Relaxed structures from a DFT study of these cases:
- N on C's site with added H near the interface of SiO2 on 4H-SiC(11-20)
- N on C's site near the interface of SiO2 on 4H-SiC(11-20)

They can include metastable forms and reference structures, such as a clean host or a free molecule. Learned potentials proposed many of the starting structures, and made any amorphous part.

A periodic cell (C79H5NO57Si106, charge +2), relaxed in r2SCAN:
248
Lattice="10.6618 0 0 0 10.0772 0 0.455 0.5969 26.1351" pbc="T T T"
C 8.108 2.13 0.513
Si 2.818 0.183 0.606
C 2.834 2.098 0.578
C 4.561 7.096 0.643
C 6.426 9.538 0.618
Si 8.131 0.235 0.706
Si 4.579 5.205 0.693
C 10.06 7.237 0.737
Si 6.354 7.641 0.65
C 1.094 9.532 0.742
Si 1.03 2.653 0.76
Si 6.337 2.746 0.752
C 0.946 4.549 0.769
C 6.347 4.617 0.8
Si 9.931 5.367 0.766
Si 1.183 7.678 0.88
Si 9.03 2.748 2.119
Si 0.139 0.192 2.221
Si 5.465 0.172 2.156
C 5.476 2.058 2.249
Si 3.71 2.69 2.17
C 3.7 4.573 2.226
C 7.284 7.126 2.214
Si 3.736 7.732 2.233
Si 9.059 7.788 2.226
C 3.687 9.635 2.186
C 9.029 9.675 2.223
C 0.135 2.074 2.261
C 9.041 4.638 2.256
Si 1.925 5.181 2.274
Si 7.26 5.242 2.289
C 1.999 7.053 2.366
Si 2.821 0.19 3.736
C 2.813 2.08 3.734
C 8.152 2.108 3.714
C 6.375 9.635 3.719
Si 8.147 0.217 3.751
Si 1.03 2.701 3.786
Si 6.368 2.704 3.768
C 1.036 4.582 3.811
C 6.368 4.592 3.803
Si 4.595 5.22 3.764
Si 9.927 5.231 3.791
C 4.628 7.119 3.766
C 9.934 7.133 3.776
Si 1.055 7.738 3.817
Si 6.397 7.751 3.753
C 1.046 9.628 3.758
Si 0.157 0.191 5.302
Si 5.489 0.19 5.275
C 0.152 2.08 5.324
C 5.487 2.081 5.31
Si 3.708 2.706 5.28
Si 9.038 2.715 5.28
C 3.711 4.594 5.31
C 9.041 4.601 5.324
Si 1.936 5.224 5.327
Si 7.264 5.228 5.321
C 1.945 7.119 5.347
C 7.275 7.124 5.303
Si 3.722 7.745 5.298
Si 9.046 7.754 5.306
C 3.713 9.633 5.286
C 9.038 9.644 5.293
Si 2.824 0.194 6.823
Si 8.157 0.196 6.83
C 2.823 2.084 6.83
C 8.154 2.088 6.834
Si 6.377 2.71 6.842
Si 4.606 5.227 6.841
Si 9.937 5.231 6.849
C 4.612 7.122 6.839
C 9.941 7.127 6.847
Si 6.386 7.749 6.833
C 1.049 9.637 6.847
C 6.381 9.637 6.823
Si 1.044 2.71 6.855
C 1.05 4.597 6.869
C 6.38 4.598 6.86
Si 1.055 7.749 6.865
Si 0.161 0.196 8.382
Si 5.494 0.196 8.361
C 0.159 2.089 8.407
C 5.49 2.087 8.388
Si 3.713 2.71 8.364
Si 9.044 2.714 8.374
C 3.719 4.597 8.388
C 9.052 4.601 8.388
Si 1.945 5.229 8.396
Si 7.277 5.23 8.383
C 1.949 7.125 8.408
C 7.282 7.126 8.375
Si 3.723 7.748 8.367
Si 9.058 7.753 8.376
C 3.72 9.635 8.368
C 9.049 9.64 8.373
C 2.825 2.085 9.907
C 8.154 2.09 9.921
Si 1.047 2.715 9.945
Si 6.38 2.714 9.922
C 1.062 4.603 9.947
C 6.391 4.601 9.93
Si 4.618 5.23 9.913
Si 9.947 5.23 9.913
C 4.622 7.123 9.9
C 9.958 7.126 9.92
Si 1.072 7.753 9.939
Si 6.396 7.753 9.901
C 1.051 9.644 9.933
C 6.386 9.642 9.903
Si 2.824 10.269 9.896
Si 8.162 10.275 9.902
Si 3.708 2.72 11.429
C 7.295 7.132 11.443
Si 3.762 7.721 11.444
Si 9.07 7.759 11.438
C 3.736 9.606 11.432
C 9.051 9.644 11.441
Si 5.491 10.284 11.431
C 5.481 2.098 11.479
C 10.808 2.102 11.517
Si 9.036 2.715 11.455
C 3.734 4.612 11.471
C 9.064 4.602 11.454
Si 1.959 5.229 11.479
Si 7.289 5.237 11.451
C 1.982 7.127 11.508
Si 10.822 10.285 11.466
N 4.715 7.048 12.816
C 2.776 2.066 12.911
Si 6.37 7.745 12.949
C 6.37 9.632 12.945
Si 2.805 10.273 12.95
C 8.118 2.075 12.996
Si 6.371 2.74 13.017
C 6.402 4.628 13.02
Si 4.632 5.242 13.001
Si 9.972 5.243 12.967
C 9.971 7.13 12.979
Si 1.056 7.78 13.007
C 1.047 9.642 13.019
Si 8.146 10.253 12.968
Si 1.045 2.74 13.067
C 1.11 4.638 13.053
H 2.985 7.363 14.008
C 3.897 9.64 14.282
Si 3.615 2.63 14.428
Si 9.005 2.746 14.458
C 9.06 4.631 14.484
Si 7.311 5.318 14.511
C 7.281 7.179 14.484
Si 9.043 7.722 14.481
C 9.034 9.575 14.456
Si 10.743 10.236 14.523
Si 5.574 10.292 14.529
C 5.409 2.103 14.555
C 10.758 2.051 14.607
C 3.772 4.549 14.583
Si 2.026 5.286 14.604
C 2.053 7.207 14.621
Si 3.686 8.284 15.419
H 8.55 9.954 15.365
H 2.928 2.127 15.64
O 0.988 5.042 15.821
O 9.792 6.956 15.783
O 6.26 9.507 15.806
O 5.533 2.734 15.859
O 6.449 5.056 15.877
Si 10.044 5.317 15.921
O 4.878 7.323 15.87
O 0.593 9.484 15.89
O 0.366 2.441 16.014
O 8.481 2.351 15.975
Si 5.01 4.318 16.018
Si 6.442 7.863 15.995
Si 1.432 8.183 16.293
O 2.894 8.833 16.692
Si 9.708 2.812 16.974
O 9.62 4.442 17.222
O 4.32 4.611 17.425
O 7.123 7.52 17.41
O 1.07 7.276 17.558
O 9.714 2.077 18.372
Si 7.083 8.114 18.948
Si 4.441 4.288 19.012
O 5.613 8.794 19.003
Si 1.424 7.678 19.121
O 8.404 9.049 19.074
O 3.002 7.989 19.232
O 3.92 2.804 19.285
O 5.999 4.391 19.401
O 0.432 8.921 19.399
O 3.667 10.393 19.546
O 3.558 5.336 19.841
Si 4.203 8.916 19.794
Si 9.282 2.167 19.935
O 7.725 2.53 20.054
O 1.18 6.433 20.116
Si 9.668 9.282 20.082
Si 3.251 1.688 20.224
O 7.205 7.086 20.174
O 1.655 1.915 20.267
O 9.601 0.731 20.559
Si 6.812 3.719 20.636
O 10.156 3.23 20.771
Si 2.374 5.646 20.903
O 7.702 4.855 21.337
Si 0.964 2.899 21.351
O 9.607 8.416 21.424
O 4.456 8.58 21.351
O 1.775 4.284 21.491
Si 7.156 6.34 21.615
O 5.77 3.207 21.731
O 3.699 1.712 21.774
O 2.994 6.522 22.113
O 5.627 6.353 22.151
Si 4.367 7.34 22.389
Si 4.963 2.173 22.649
O 0.98 2.212 22.828
O 8.076 6.963 22.79
Si 8.932 8.329 22.875
O 5.869 0.898 22.99
O 7.938 9.547 23.196
Si 7.158 0.67 23.932
O 8.053 2.026 23.919
O 4.419 7.919 23.893
O 4.511 2.886 24.015
O 10.041 3.761 24.042
O 10.121 8.271 23.979
Si 0.849 3.102 24.172
O 2.208 4.002 24.343
O 7.594 4.568 24.427
Si 8.637 3.303 24.725
Si 3.637 3.672 25.102
Si 3.972 8.37 25.364
Si 10.306 8.985 25.406
O 6.467 10.505 25.406
O 4.321 5.101 25.513
Si 7.781 5.808 25.484
O 7.468 7.436 25.462
O 0.981 9.967 25.533
O 3.875 10.008 25.47
O 9.17 10.134 25.528
O 0.75 2.449 25.657
H 6.014 2.904 25.728
O 9.391 5.665 25.664
O 2.484 7.759 25.698
H 1.927 5.538 26.03

A periodic cell (C79H5NO57Si106, charge +1, net moment 1 μB), relaxed in r2SCAN:
248
Lattice="10.6618 0 0 0 10.0772 0 0.455 0.5969 26.1351" pbc="T T T"
C 8.111 2.13 0.512
Si 2.815 0.175 0.608
C 2.836 2.096 0.573
C 4.562 7.097 0.644
C 6.428 9.538 0.628
Si 8.13 0.231 0.711
Si 4.582 5.206 0.698
C 10.06 7.24 0.735
Si 6.355 7.643 0.658
C 1.097 9.532 0.747
Si 1.033 2.655 0.764
Si 6.34 2.745 0.755
C 0.948 4.551 0.767
C 6.349 4.617 0.801
Si 9.934 5.371 0.767
Si 1.184 7.689 0.881
Si 9.035 2.751 2.122
Si 0.141 0.194 2.214
Si 5.463 0.171 2.162
C 5.476 2.06 2.248
Si 3.713 2.69 2.171
C 3.7 4.574 2.225
C 7.285 7.129 2.216
Si 3.733 7.734 2.236
Si 9.06 7.793 2.225
C 3.689 9.638 2.184
C 9.03 9.68 2.223
C 0.135 2.078 2.259
C 9.042 4.642 2.254
Si 1.928 5.185 2.274
Si 7.264 5.246 2.292
C 1.998 7.055 2.364
Si 2.818 0.191 3.734
Si 8.146 0.219 3.749
C 2.812 2.084 3.73
C 8.151 2.112 3.711
C 6.376 9.64 3.722
Si 1.031 2.705 3.784
Si 6.369 2.707 3.767
C 1.035 4.586 3.808
C 6.367 4.596 3.801
Si 4.596 5.223 3.764
Si 9.929 5.237 3.79
C 4.629 7.123 3.764
C 9.934 7.138 3.776
Si 1.054 7.744 3.814
Si 6.397 7.756 3.754
C 1.046 9.633 3.756
Si 0.155 0.195 5.297
Si 5.486 0.193 5.274
C 0.15 2.085 5.32
C 5.485 2.086 5.304
Si 3.706 2.71 5.277
Si 9.039 2.72 5.277
C 3.709 4.6 5.306
C 9.04 4.607 5.321
Si 1.935 5.23 5.324
Si 7.264 5.235 5.318
C 1.944 7.125 5.343
C 7.275 7.13 5.303
Si 3.721 7.751 5.294
Si 9.045 7.761 5.304
C 3.711 9.639 5.281
C 9.036 9.651 5.293
Si 2.823 0.197 6.82
Si 8.154 0.201 6.828
C 2.819 2.091 6.825
C 8.151 2.095 6.829
Si 1.042 2.715 6.849
Si 6.374 2.716 6.834
Si 4.603 5.235 6.837
Si 9.935 5.239 6.846
C 4.609 7.129 6.833
C 9.939 7.135 6.847
Si 6.384 7.756 6.831
C 1.046 9.644 6.843
C 6.378 9.644 6.825
C 1.047 4.604 6.864
C 6.377 4.604 6.855
Si 1.053 7.757 6.862
Si 0.161 0.201 8.379
Si 5.488 0.199 8.36
C 0.155 2.096 8.4
C 5.485 2.094 8.376
Si 3.707 2.715 8.359
Si 9.042 2.72 8.369
C 3.715 4.604 8.382
C 9.048 4.609 8.385
Si 1.942 5.239 8.391
Si 7.273 5.24 8.376
C 1.946 7.135 8.404
C 7.279 7.135 8.376
Si 3.72 7.758 8.36
Si 9.056 7.761 8.377
C 3.714 9.645 8.362
C 9.045 9.649 8.375
C 2.818 2.091 9.901
C 8.148 2.098 9.915
Si 1.043 2.723 9.937
Si 6.374 2.719 9.903
C 1.059 4.612 9.94
C 6.384 4.61 9.922
Si 4.609 5.243 9.906
Si 9.946 5.242 9.908
C 4.613 7.135 9.892
C 9.956 7.136 9.922
Si 1.071 7.765 9.94
Si 6.39 7.763 9.9
C 6.379 9.649 9.912
C 1.051 9.654 9.928
Si 2.831 10.268 9.9
Si 8.156 10.28 9.905
C 5.471 2.097 11.445
Si 3.696 2.722 11.42
Si 9.033 2.723 11.447
C 9.058 4.613 11.45
Si 7.29 5.26 11.427
C 7.297 7.152 11.448
Si 3.754 7.732 11.437
Si 9.071 7.773 11.443
C 3.715 9.626 11.447
C 9.051 9.657 11.444
Si 5.481 10.28 11.44
C 10.801 2.117 11.505
C 3.726 4.615 11.464
Si 1.952 5.246 11.473
C 1.975 7.138 11.506
Si 10.817 10.295 11.459
N 4.742 7.037 12.771
C 2.76 2.07 12.909
C 8.109 2.077 12.99
Si 6.362 2.746 12.951
C 6.388 4.623 12.992
C 1.105 4.654 13.047
Si 4.619 5.28 12.974
Si 9.98 5.26 12.955
C 9.955 7.142 12.992
Si 1.071 7.801 13.035
Si 6.362 7.757 12.955
C 1.017 9.665 12.998
C 6.391 9.651 12.995
Si 8.158 10.248 12.98
Si 2.784 10.26 12.976
Si 1.037 2.754 13.055
H 4.077 8.607 13.783
C 3.833 9.543 14.3
Si 3.589 2.695 14.387
Si 9.01 2.723 14.448
Si 7.368 5.291 14.384
Si 5.474 10.397 14.448
C 5.38 2.188 14.454
C 9.069 4.606 14.483
C 7.282 7.147 14.479
Si 9.044 7.726 14.516
C 9.043 9.576 14.502
Si 10.774 10.231 14.54
C 10.76 2.051 14.592
C 3.748 4.611 14.563
Si 2.013 5.388 14.587
C 1.87 7.247 14.642
H 8.528 9.947 15.4
H 2.987 2.207 15.653
O 5.687 2.898 15.706
O 0.987 5.045 15.811
O 9.692 6.923 15.837
O 6.367 5.287 15.883
Si 10.049 5.319 15.927
O 0.75 9.554 15.883
O 8.494 2.339 15.975
O 0.38 2.453 15.997
Si 4.938 4.347 15.97
Si 4.287 8.954 15.968
O 5.694 9.843 16.021
Si 6.431 7.02 16.106
O 4.87 7.415 16.061
Si 1.669 8.259 16.233
O 3.009 8.981 16.907
Si 9.729 2.8 16.96
O 9.621 4.428 17.221
O 4.343 4.59 17.421
O 7.157 7.246 17.511
O 1.199 7.342 17.492
O 9.743 2.056 18.356
O 5.592 8.676 18.937
Si 4.462 4.266 19.013
Si 7.068 8.002 18.973
Si 1.428 7.661 19.074
O 8.374 8.955 19.055
O 3.922 2.79 19.285
O 6.025 4.369 19.387
O 2.982 7.99 19.358
O 0.395 8.861 19.391
O 3.787 10.382 19.585
O 3.599 5.335 19.826
Si 4.239 8.873 19.823
Si 9.3 2.128 19.913
O 7.75 2.522 20.031
O 1.179 6.372 20.028
Si 9.636 9.218 20.067
Si 3.286 1.661 20.238
O 1.683 1.853 20.272
O 7.154 7.066 20.265
O 9.566 0.675 20.518
Si 6.835 3.698 20.63
O 10.182 3.173 20.762
Si 2.377 5.636 20.855
Si 0.995 2.864 21.341
O 1.806 4.256 21.437
O 7.712 4.827 21.358
O 9.564 8.375 21.423
O 4.568 8.526 21.362
O 5.78 3.177 21.704
Si 7.14 6.293 21.689
O 3.703 1.714 21.793
O 2.982 6.527 22.068
O 5.613 6.269 22.231
Si 4.371 7.298 22.405
Si 4.975 2.172 22.66
O 1.002 2.209 22.828
O 8.069 6.936 22.842
Si 8.919 8.314 22.892
O 5.873 0.897 23.003
O 7.924 9.534 23.197
Si 7.163 0.664 23.948
O 8.057 2.022 23.918
O 4.392 7.903 23.894
O 4.527 2.913 24.009
O 10.043 3.75 24.03
O 10.121 8.277 23.976
Si 0.855 3.102 24.172
O 2.215 4.003 24.331
O 7.6 4.564 24.428
Si 8.643 3.298 24.733
Si 3.641 3.675 25.108
Si 3.966 8.365 25.372
Si 10.311 8.995 25.407
O 6.462 10.505 25.412
O 4.322 5.106 25.514
Si 7.786 5.807 25.49
O 7.471 7.435 25.469
O 0.979 9.968 25.519
O 3.875 10.004 25.466
O 9.158 10.131 25.524
O 0.754 2.455 25.655
H 6.017 2.908 25.729
O 9.397 5.661 25.661
O 2.481 7.753 25.701
H 1.93 5.541 26.03

A periodic cell (C79H5NO57Si106, charge +2), relaxed in r2SCAN:
248
Lattice="10.6618 0 0 0 10.0772 0 0.455 0.5969 26.1351" pbc="T T T"
C 8.105 2.119 0.514
Si 2.805 0.165 0.615
C 2.826 2.085 0.581
C 6.42 9.523 0.602
Si 8.12 0.217 0.699
Si 4.572 5.193 0.709
C 4.553 7.083 0.657
C 10.051 7.227 0.735
Si 6.344 7.628 0.651
Si 1.022 2.641 0.763
Si 6.331 2.728 0.757
C 0.935 4.537 0.773
C 6.337 4.6 0.807
Si 9.923 5.358 0.773
C 1.088 9.52 0.753
Si 1.177 7.676 0.881
Si 5.448 0.156 2.148
Si 9.022 2.735 2.123
Si 0.125 0.178 2.215
Si 3.699 2.675 2.176
C 3.685 4.558 2.236
C 7.269 7.113 2.217
Si 3.719 7.719 2.244
Si 9.046 7.777 2.223
C 3.675 9.622 2.194
C 9.013 9.664 2.222
C 5.463 2.043 2.252
C 0.12 2.062 2.259
C 9.027 4.626 2.262
Si 1.912 5.169 2.279
Si 7.249 5.229 2.296
C 1.983 7.039 2.369
Si 2.8 0.173 3.739
Si 8.127 0.201 3.746
C 2.795 2.065 3.739
C 8.134 2.094 3.717
C 6.356 9.621 3.721
Si 1.013 2.686 3.785
Si 6.352 2.688 3.771
C 1.016 4.567 3.816
C 6.348 4.577 3.809
Si 4.577 5.205 3.772
Si 9.91 5.218 3.795
C 4.61 7.104 3.778
C 9.913 7.12 3.782
Si 1.034 7.725 3.814
Si 6.378 7.738 3.754
C 1.027 9.615 3.763
Si 0.132 0.174 5.297
Si 5.463 0.172 5.272
C 0.128 2.064 5.325
C 5.463 2.064 5.314
Si 3.685 2.688 5.282
Si 9.016 2.698 5.28
C 3.686 4.578 5.319
C 9.017 4.585 5.33
Si 1.912 5.208 5.329
Si 7.242 5.213 5.324
C 7.25 7.109 5.312
Si 3.697 7.729 5.302
Si 9.021 7.74 5.306
C 3.688 9.617 5.295
C 9.012 9.63 5.299
C 1.92 7.103 5.35
Si 2.795 0.173 6.826
Si 8.126 0.178 6.829
C 2.794 2.067 6.838
C 8.125 2.071 6.838
Si 6.349 2.691 6.843
Si 4.577 5.208 6.846
Si 6.357 7.733 6.834
C 6.349 9.62 6.834
Si 1.016 2.691 6.853
C 1.021 4.579 6.874
C 6.351 4.58 6.868
Si 9.908 5.214 6.851
C 4.582 7.104 6.856
C 9.911 7.11 6.858
Si 1.024 7.733 6.859
C 1.018 9.62 6.853
C 5.456 2.067 8.397
C 10.786 2.069 8.41
Si 3.679 2.688 8.368
Si 9.01 2.693 8.374
C 3.686 4.578 8.4
C 9.018 4.582 8.396
Si 1.91 5.209 8.396
Si 7.244 5.21 8.385
C 1.914 7.106 8.409
C 7.246 7.107 8.39
Si 3.685 7.731 8.37
Si 9.021 7.735 8.378
C 3.682 9.617 8.387
C 9.011 9.622 8.385
Si 5.458 10.252 8.365
Si 10.787 10.254 8.38
C 2.786 2.064 9.919
C 8.115 2.069 9.929
Si 1.005 2.691 9.945
Si 6.341 2.688 9.927
C 6.354 4.578 9.94
Si 4.583 5.2 9.919
Si 9.908 5.209 9.917
C 4.591 7.097 9.932
C 9.912 7.106 9.935
Si 1.022 7.736 9.921
Si 6.364 7.739 9.903
C 1.008 9.625 9.94
C 6.341 9.622 9.925
Si 2.783 10.247 9.908
Si 8.12 10.254 9.909
C 1.024 4.58 9.952
Si 3.663 2.683 11.44
Si 3.672 7.731 11.389
Si 5.442 10.26 11.446
C 5.437 2.071 11.493
C 10.763 2.082 11.52
Si 8.993 2.692 11.459
C 3.693 4.587 11.483
C 9.024 4.582 11.464
Si 1.913 5.205 11.477
Si 7.251 5.203 11.455
C 1.932 7.103 11.48
C 7.248 7.103 11.461
Si 9.038 7.742 11.457
C 3.679 9.595 11.481
C 8.996 9.624 11.464
Si 10.772 10.263 11.469
C 2.729 2.041 12.931
C 8.069 2.052 13.007
Si 6.32 2.69 13.041
C 6.362 4.594 13.03
Si 4.587 5.119 13.02
Si 9.934 5.226 12.974
N 4.645 7.037 12.953
C 9.938 7.113 13.009
Si 1.045 7.751 12.999
Si 6.403 7.758 12.956
C 0.989 9.622 13.019
C 6.288 9.621 12.998
Si 2.745 10.246 12.988
Si 8.085 10.233 12.99
Si 0.999 2.721 13.065
C 1.068 4.618 13.056
Si 3.78 7.706 14.34
Si 3.555 2.6 14.452
Si 8.961 2.731 14.458
C 9.024 4.615 14.489
Si 7.282 5.285 14.512
C 2.062 7.19 14.52
C 7.233 7.161 14.508
Si 9.027 7.707 14.529
C 3.73 9.514 14.478
C 8.98 9.559 14.483
Si 10.69 10.23 14.518
C 5.344 2.043 14.579
C 10.708 2.044 14.597
C 3.726 4.521 14.611
Si 1.962 5.301 14.597
Si 5.451 10.235 14.578
H 8.505 9.95 15.392
H 2.862 2.116 15.662
O 0.945 5.073 15.837
O 4.752 7.241 15.782
O 3.107 9.384 15.821
O 5.473 2.678 15.899
O 6.419 5.017 15.871
Si 9.995 5.311 15.937
O 9.679 6.929 15.86
O 0.578 9.483 15.868
O 6.176 9.467 15.852
O 8.436 2.339 15.975
O 0.323 2.442 16
Si 4.994 4.258 16.03
Si 6.43 7.867 16.01
Si 1.756 8.393 15.97
H 4.247 7.09 16.606
Si 9.667 2.798 16.969
O 9.58 4.424 17.231
O 1.694 7.56 17.331
O 4.364 4.672 17.444
O 6.966 7.478 17.459
O 9.67 2.049 18.355
Si 4.564 4.27 19.017
Si 1.768 7.779 18.953
Si 7.201 8.128 18.978
O 8.646 8.857 18.973
O 3.366 8.037 19.116
O 5.885 9.057 19.133
O 3.956 2.817 19.252
O 6.139 4.27 19.335
O 0.662 8.902 19.323
O 3.731 10.428 19.596
O 1.453 6.467 19.839
Si 4.429 9.023 19.847
Si 9.326 2.095 19.94
O 3.794 5.338 19.919
Si 9.876 9.193 20.014
Si 3.298 1.733 20.238
O 1.704 1.957 20.246
O 7.773 2.417 20.176
O 7.207 7.07 20.171
O 9.725 0.643 20.471
O 10.182 3.201 20.735
Si 6.884 3.67 20.656
Si 2.496 5.685 20.822
Si 1.003 2.953 21.315
O 7.748 4.846 21.323
O 1.781 4.368 21.382
O 9.757 8.371 21.384
O 4.592 8.616 21.39
Si 7.193 6.326 21.622
O 5.788 3.244 21.735
O 3.726 1.77 21.786
O 3.031 6.598 22.046
O 5.673 6.348 22.183
Si 4.424 7.357 22.401
Si 5.004 2.196 22.667
O 8.142 6.983 22.744
O 1.022 2.283 22.792
Si 9.013 8.342 22.821
O 5.915 0.914 22.964
O 8.009 9.57 23.108
Si 7.206 0.653 23.909
O 8.083 2.023 23.915
O 4.427 7.91 23.908
O 4.537 2.891 24.033
O 10.046 3.769 24.036
O 10.157 8.278 23.963
Si 0.861 3.127 24.165
O 2.227 4.016 24.334
O 7.593 4.561 24.425
Si 8.648 3.302 24.734
Si 3.642 3.666 25.116
Si 3.968 8.36 25.381
Si 10.311 8.983 25.402
O 6.482 10.462 25.364
O 4.321 5.096 25.524
Si 7.771 5.794 25.496
O 7.452 7.419 25.458
O 0.975 9.96 25.527
O 3.879 9.998 25.48
O 9.153 10.114 25.515
O 0.758 2.452 25.638
H 6.014 2.878 25.734
O 9.381 5.649 25.673
O 2.48 7.747 25.701
H 1.918 5.53 26.038

A periodic cell (C79H5NO57Si106, charge +1, net moment 1 μB), relaxed in r2SCAN:
248
Lattice="10.6618 0 0 0 10.0772 0 0.455 0.5969 26.1351" pbc="T T T"
C 8.113 2.121 0.512
Si 2.82 0.166 0.611
C 2.838 2.087 0.576
C 4.569 7.087 0.642
C 6.431 9.53 0.624
Si 8.134 0.222 0.709
Si 4.585 5.196 0.699
C 10.067 7.229 0.732
Si 6.361 7.634 0.655
C 1.103 9.521 0.746
Si 1.035 2.643 0.765
Si 6.342 2.735 0.759
C 0.951 4.539 0.768
C 6.352 4.607 0.803
Si 9.939 5.36 0.769
Si 1.192 7.677 0.876
Si 9.039 2.739 2.124
Si 0.146 0.181 2.214
Si 5.468 0.159 2.161
Si 3.717 2.678 2.173
C 3.705 4.562 2.226
C 7.291 7.118 2.213
Si 3.739 7.722 2.237
Si 9.067 7.78 2.223
C 3.695 9.626 2.185
C 9.035 9.668 2.221
C 5.48 2.047 2.25
C 0.139 2.065 2.26
C 9.047 4.63 2.255
Si 1.933 5.172 2.275
Si 7.269 5.234 2.293
C 2.004 7.042 2.361
Si 2.825 0.177 3.735
Si 8.152 0.205 3.749
C 2.818 2.069 3.732
C 8.157 2.098 3.712
C 6.382 9.626 3.721
Si 1.036 2.69 3.785
Si 6.375 2.693 3.77
C 1.041 4.572 3.809
C 6.373 4.582 3.803
Si 4.602 5.209 3.766
Si 9.935 5.222 3.791
C 4.636 7.109 3.765
C 9.94 7.124 3.774
Si 1.061 7.729 3.812
Si 6.404 7.742 3.754
C 1.052 9.618 3.755
Si 0.162 0.177 5.297
Si 5.493 0.177 5.274
C 0.157 2.068 5.321
C 5.492 2.07 5.308
Si 3.713 2.694 5.279
Si 9.045 2.703 5.279
C 3.716 4.584 5.308
C 9.047 4.59 5.321
Si 1.942 5.213 5.326
Si 7.271 5.218 5.321
C 1.951 7.108 5.342
C 7.282 7.114 5.301
Si 3.728 7.734 5.298
Si 9.053 7.744 5.303
C 3.718 9.622 5.281
C 9.043 9.634 5.291
Si 2.831 0.178 6.819
Si 8.162 0.182 6.826
C 2.828 2.072 6.827
C 8.159 2.076 6.83
Si 6.382 2.697 6.841
Si 4.611 5.216 6.841
Si 9.943 5.219 6.846
C 4.617 7.11 6.84
C 9.947 7.115 6.844
Si 6.392 7.738 6.83
C 1.055 9.625 6.843
C 6.386 9.626 6.822
Si 1.05 2.696 6.852
C 1.055 4.585 6.866
C 6.385 4.586 6.858
Si 1.062 7.737 6.861
C 0.164 2.074 8.403
C 5.495 2.074 8.387
Si 3.718 2.696 8.362
Si 9.05 2.699 8.371
C 3.725 4.585 8.387
C 9.056 4.587 8.384
Si 1.95 5.216 8.393
Si 7.281 5.218 8.381
C 1.955 7.112 8.402
C 7.287 7.113 8.374
Si 3.73 7.736 8.371
Si 9.064 7.739 8.373
C 3.724 9.623 8.36
C 9.054 9.627 8.37
Si 0.168 10.257 8.379
Si 5.499 10.257 8.358
C 2.831 2.071 9.904
C 8.157 2.074 9.918
Si 1.052 2.697 9.943
Si 6.383 2.699 9.922
C 1.067 4.586 9.941
C 6.395 4.586 9.927
Si 4.622 5.22 9.914
Si 9.953 5.215 9.909
C 4.626 7.112 9.912
C 9.964 7.111 9.915
Si 1.08 7.739 9.936
Si 6.401 7.741 9.897
C 1.059 9.629 9.928
C 6.389 9.63 9.903
Si 2.836 10.248 9.89
Si 8.166 10.258 9.899
Si 3.713 2.708 11.426
C 9.065 4.584 11.447
Si 7.292 5.222 11.446
C 7.3 7.117 11.44
Si 9.08 7.743 11.435
C 3.733 9.598 11.424
C 9.058 9.628 11.438
Si 5.493 10.267 11.43
C 5.485 2.083 11.479
C 10.81 2.083 11.511
Si 9.04 2.696 11.45
C 3.74 4.602 11.471
Si 1.964 5.216 11.473
C 1.989 7.109 11.495
Si 3.762 7.711 11.459
Si 10.828 10.262 11.466
C 2.776 2.054 12.901
N 4.712 7.047 12.866
Si 6.374 7.739 12.933
Si 2.807 10.26 12.924
C 8.12 2.054 12.992
Si 6.372 2.721 13.022
C 1.11 4.617 13.04
C 6.403 4.613 13.014
Si 4.631 5.233 13.005
Si 9.979 5.226 12.956
C 9.984 7.111 12.969
Si 1.1 7.747 13.024
C 1.053 9.622 13.011
C 6.378 9.623 12.955
Si 8.152 10.23 12.964
Si 1.049 2.723 13.06
C 3.884 9.62 14.259
Si 3.61 2.612 14.418
Si 9.013 2.718 14.448
C 9.064 4.605 14.474
Si 7.319 5.29 14.495
C 7.286 7.159 14.472
Si 9.064 7.698 14.466
C 9.052 9.55 14.458
Si 10.772 10.202 14.532
Si 5.546 10.269 14.515
C 10.764 2.024 14.603
C 5.404 2.075 14.555
C 3.769 4.535 14.581
Si 2.014 5.304 14.58
C 1.979 7.183 14.613
Si 3.509 8.09 15.069
H 8.566 9.932 15.364
H 2.918 2.115 15.627
O 0.987 4.996 15.809
O 9.754 6.92 15.794
O 6.245 9.482 15.802
O 5.511 2.699 15.886
O 6.454 5.025 15.862
Si 10.047 5.287 15.91
O 4.871 7.249 15.877
O 0.636 9.471 15.907
O 8.482 2.327 15.969
O 0.369 2.41 16.015
Si 5.015 4.28 15.996
Si 6.516 7.883 15.964
Si 1.404 8.079 16.239
O 2.95 8.575 16.541
H 4.522 7.04 16.767
Si 9.712 2.786 16.962
O 9.62 4.415 17.217
O 4.353 4.684 17.41
O 7.085 7.497 17.413
O 1.003 7.282 17.586
O 9.715 2.057 18.368
Si 4.433 4.323 18.999
Si 7.071 8.113 18.951
O 5.588 8.764 18.99
Si 1.39 7.71 19.112
O 8.385 9.055 19.063
O 2.974 8.035 19.205
O 3.892 2.844 19.259
O 5.985 4.416 19.409
O 0.416 8.961 19.421
O 3.703 10.429 19.537
O 3.544 5.381 19.811
Si 4.183 8.933 19.787
Si 9.274 2.176 19.923
O 7.72 2.558 20.023
O 1.171 6.477 20.135
Si 9.643 9.297 20.087
Si 3.254 1.715 20.211
O 7.203 7.09 20.173
O 1.654 1.914 20.26
O 9.555 0.742 20.572
Si 6.81 3.734 20.63
O 10.156 3.234 20.758
Si 2.364 5.669 20.892
Si 0.964 2.905 21.341
O 7.704 4.865 21.332
O 4.432 8.585 21.341
O 9.575 8.421 21.419
O 1.78 4.292 21.455
Si 7.154 6.346 21.618
O 5.779 3.212 21.727
O 3.705 1.742 21.758
O 5.621 6.363 22.136
O 2.995 6.521 22.113
Si 4.362 7.348 22.389
Si 4.967 2.182 22.65
O 0.987 2.224 22.817
O 8.07 6.965 22.794
Si 8.922 8.335 22.884
O 5.866 0.903 22.989
O 7.921 9.546 23.196
Si 7.151 0.672 23.942
O 8.05 2.026 23.917
O 4.423 7.924 23.888
O 4.515 2.896 24.01
O 10.041 3.75 24.037
O 10.119 8.275 23.973
Si 0.852 3.1 24.174
O 2.214 3.998 24.335
O 7.6 4.565 24.426
Si 8.64 3.297 24.735
Si 3.639 3.667 25.111
Si 3.978 8.363 25.369
Si 10.315 8.987 25.406
O 6.462 10.503 25.409
O 4.326 5.096 25.514
Si 7.787 5.799 25.494
O 7.473 7.426 25.463
O 0.987 9.957 25.517
O 3.882 10 25.468
O 9.165 10.126 25.523
O 0.756 2.446 25.654
H 6.019 2.901 25.731
O 9.398 5.653 25.665
O 2.493 7.746 25.693
H 1.933 5.531 26.032
